Relaxed crystal structures

CaIrH3 (Pm-3m), relaxed in r2SCAN:
{"group": "Pm-3m", "cell": {"a": 3.655}, "sites": [["Ca", "1a", 0, 0, 0], ["Ir", "1b", 0.5, 0.5, 0.5], ["H", "3c", 0, 0.5, 0.5]]}

CaNiH3 (Pm-3m), relaxed in r2SCAN:
{"group": "Pm-3m", "cell": {"a": 3.499}, "sites": [["Ca", "1a", 0, 0, 0], ["Ni", "1b", 0.5, 0.5, 0.5], ["H", "3c", 0, 0.5, 0.5]]}

CaPdH3 (Pm-3m), relaxed in r2SCAN:
{"group": "Pm-3m", "cell": {"a": 3.7}, "sites": [["Ca", "1a", 0, 0, 0], ["Pd", "1b", 0.5, 0.5, 0.5], ["H", "3c", 0, 0.5, 0.5]]}

CaRhH3 (Pm-3m), relaxed in r2SCAN:
{"group": "Pm-3m", "cell": {"a": 3.636}, "sites": [["Ca", "1a", 0, 0, 0], ["Rh", "1b", 0.5, 0.5, 0.5], ["H", "3c", 0, 0.5, 0.5]]}

CaPd3H (Pm-3m), relaxed in r2SCAN:
{"group": "Pm-3m", "cell": {"a": 4.127}, "sites": [["Ca", "1a", 0, 0, 0], ["H", "1b", 0.5, 0.5, 0.5], ["Pd", "3c", 0, 0.5, 0.5]]}

CaMoO3 (Pm-3m), relaxed in r2SCAN:
{"group": "Pm-3m", "cell": {"a": 3.942}, "sites": [["Ca", "1a", 0, 0, 0], ["Mo", "1b", 0.5, 0.5, 0.5], ["O", "3c", 0, 0.5, 0.5]]}
